Relaxed surfaces of Hf3BeN (Cmcm)

Miller indices refer to the conventional cell with roughly a = 3.3 Å, b = 11.0 Å, c = 8.6 Å. A slab's termination, or an adsorbate's site, needn't be the most stable one. Unless it was free, the lattice is the bulk crystal's, which may come from another functional.

A (130) slab with H added as an adsorbate (6 Be, 1 H, 18 Hf and 6 N atoms), relaxed in RPBE with the first 16 atoms held:
31
Lattice="7.4497 0 0 0 8.614 0 0 0 21.0705" pbc="T T F"
Be 2.017 6.46 6.34
Hf 7.359 4.732 6.613
Hf 4.725 6.46 6.58
Hf 7.359 8.189 6.613
N 5.227 0.022 6.796
N 5.227 4.285 6.796
Hf 3.08 0.466 7.152
Be 0.924 2.153 7.208
Hf 3.08 3.841 7.152
Hf 5.708 2.153 7.422
Be 7.378 6.46 8.541
Hf 2.547 6.46 8.827
Hf 5.251 4.805 9.164
Hf 5.251 8.116 9.164
N 3.009 0 9.285
N 3.009 4.307 9.285
Hf 0.771 0.492 9.402
Hf 0.771 3.815 9.402
Hf 3.481 2.154 9.731
Be 6.104 2.153 10.016
Hf 0.284 6.46 11.156
Hf 2.941 4.76 11.424
Be 5.077 6.46 11.362
Hf 2.941 8.161 11.424
N 0.795 4.337 11.77
N 0.795 8.584 11.77
Hf 6.117 0.458 11.972
Hf 1.288 2.153 11.972
Hf 6.117 3.849 11.972
Be 3.98 2.154 12.194
H 6.941 2.153 13.019

A (130) slab with H added as an adsorbate (6 Be, 1 H, 18 Hf and 6 N atoms), relaxed in RPBE with the first 16 atoms held:
31
Lattice="7.4497 0 0 0 8.614 0 0 0 21.0705" pbc="T T F"
Be 2.017 6.46 6.34
Hf 7.359 4.732 6.613
Hf 4.725 6.46 6.58
Hf 7.359 8.189 6.613
N 5.227 0.022 6.796
N 5.227 4.285 6.796
Hf 3.08 0.466 7.152
Be 0.924 2.153 7.208
Hf 3.08 3.841 7.152
Hf 5.708 2.153 7.422
Be 7.378 6.46 8.541
Hf 2.547 6.46 8.827
Hf 5.251 4.805 9.164
Hf 5.251 8.116 9.164
N 3.009 0 9.285
N 3.009 4.307 9.285
Hf 0.772 0.497 9.412
Hf 0.772 3.809 9.412
Hf 3.468 2.154 9.728
Be 6.071 2.153 10.031
Hf 0.368 6.46 11.183
Hf 2.945 4.793 11.431
Be 5.148 6.46 11.35
Hf 2.945 8.128 11.431
N 0.782 0.014 11.764
N 0.782 4.293 11.764
Hf 6.112 0.412 11.947
Hf 6.112 3.895 11.947
Hf 1.308 2.154 11.979
Be 4.025 2.153 12.19
H 2.175 6.461 12.356

A (130) slab with H added as an adsorbate (6 Be, 1 H, 18 Hf and 6 N atoms), relaxed in RPBE with the first 16 atoms held:
31
Lattice="7.4497 0 0 0 8.614 0 0 0 21.0705" pbc="T T F"
Be 2.017 6.46 6.34
Hf 7.359 4.732 6.613
Hf 4.725 6.46 6.58
Hf 7.359 8.189 6.613
N 5.227 0.022 6.796
N 5.227 4.285 6.796
Hf 3.08 0.466 7.152
Be 0.924 2.153 7.208
Hf 3.08 3.841 7.152
Hf 5.708 2.153 7.422
Be 7.378 6.46 8.541
Hf 2.547 6.46 8.827
Hf 5.251 4.805 9.164
Hf 5.251 8.116 9.164
N 3.009 0 9.285
N 3.009 4.307 9.285
Hf 0.778 0.492 9.402
Hf 0.778 3.814 9.402
Hf 3.499 2.153 9.767
Be 6.122 2.153 9.977
Hf 0.28 6.46 11.151
Hf 2.913 4.777 11.42
Be 5.076 6.46 11.378
Hf 2.913 8.144 11.42
N 0.768 4.328 11.762
N 0.768 8.592 11.761
Hf 6.094 0.487 11.94
Hf 6.094 3.82 11.94
Hf 1.274 2.153 11.991
Be 3.95 2.153 12.305
H 5.286 2.153 13.018

A (130) slab with N added as an adsorbate (6 Be, 18 Hf and 7 N atoms), relaxed in RPBE with the first 16 atoms held:
31
Lattice="7.4497 0 0 0 8.614 0 0 0 21.0705" pbc="T T F"
Be 2.017 6.46 6.34
Hf 7.359 4.732 6.613
Hf 4.725 6.46 6.58
Hf 7.359 8.189 6.613
N 5.227 0.022 6.796
N 5.227 4.285 6.796
Hf 3.08 0.466 7.152
Be 0.924 2.153 7.208
Hf 3.08 3.841 7.152
Hf 5.708 2.153 7.422
Be 7.378 6.46 8.541
Hf 2.547 6.46 8.827
Hf 5.251 4.805 9.164
Hf 5.251 8.116 9.164
N 3.009 0 9.285
N 3.009 4.307 9.285
Hf 0.799 0.516 9.422
Hf 0.777 3.772 9.394
Be 6.144 2.103 9.942
Hf 3.562 2.163 9.89
Hf 0.213 6.401 11.141
Be 5.041 6.421 11.316
Hf 2.866 4.857 11.41
Hf 2.92 8.121 11.453
N 0.709 4.313 11.745
N 0.82 8.603 11.752
Hf 6.166 0.4 11.904
Hf 5.891 3.67 11.891
Hf 1.389 2.247 12.084
N 3.497 3.117 12.281
Be 4.014 1.688 12.615

A (130) slab with N added as an adsorbate (6 Be, 18 Hf and 7 N atoms), relaxed in RPBE with the first 16 atoms held:
31
Lattice="7.4497 0 0 0 8.614 0 0 0 21.0705" pbc="T T F"
Be 2.017 6.46 6.34
Hf 7.359 4.732 6.613
Hf 4.725 6.46 6.58
Hf 7.359 8.189 6.613
N 5.227 0.022 6.796
N 5.227 4.285 6.796
Hf 3.08 0.466 7.152
Be 0.924 2.153 7.208
Hf 3.08 3.841 7.152
Hf 5.708 2.153 7.422
Be 7.378 6.46 8.541
Hf 2.547 6.46 8.827
Hf 5.251 4.805 9.164
Hf 5.251 8.116 9.164
N 3.009 0 9.285
N 3.009 4.307 9.285
Hf 0.777 0.498 9.409
Hf 0.777 3.809 9.409
Hf 3.505 2.153 9.797
Be 6.18 2.153 9.937
Hf 0.297 6.46 11.152
Hf 2.908 4.776 11.416
Be 5.058 6.461 11.385
Hf 2.908 8.145 11.416
N 0.763 4.338 11.803
N 0.763 8.583 11.803
Hf 6.068 0.415 11.999
Hf 1.27 2.153 11.979
Hf 6.068 3.892 11.999
Be 3.982 2.153 12.459
N 5.573 2.153 12.945

A (130) slab (6 Be, 18 Hf and 6 N atoms), relaxed in RPBE with the first 16 atoms held:
30
Lattice="7.4497 0 0 0 8.614 0 0 0 21.0705" pbc="T T F"
Be 2.017 6.46 6.34
Hf 7.359 4.732 6.613
Hf 4.725 6.46 6.58
Hf 7.359 8.189 6.613
N 5.227 0.022 6.796
N 5.227 4.285 6.796
Hf 3.08 0.466 7.152
Be 0.924 2.153 7.208
Hf 3.08 3.841 7.152
Hf 5.708 2.153 7.422
Be 7.378 6.46 8.541
Hf 2.547 6.46 8.827
Hf 5.251 4.805 9.164
Hf 5.251 8.116 9.164
N 3.009 0 9.285
N 3.009 4.307 9.285
Hf 0.77 0.498 9.406
Hf 0.77 3.81 9.407
Hf 3.474 2.154 9.744
Be 6.095 2.152 10.028
Hf 0.312 6.461 11.147
Hf 2.938 4.772 11.42
Be 5.093 6.461 11.356
Hf 2.938 8.149 11.42
N 0.791 4.328 11.773
N 0.791 8.592 11.774
Hf 6.111 0.425 11.958
Hf 1.29 2.153 11.99
Hf 6.111 3.881 11.958
Be 4 2.154 12.235
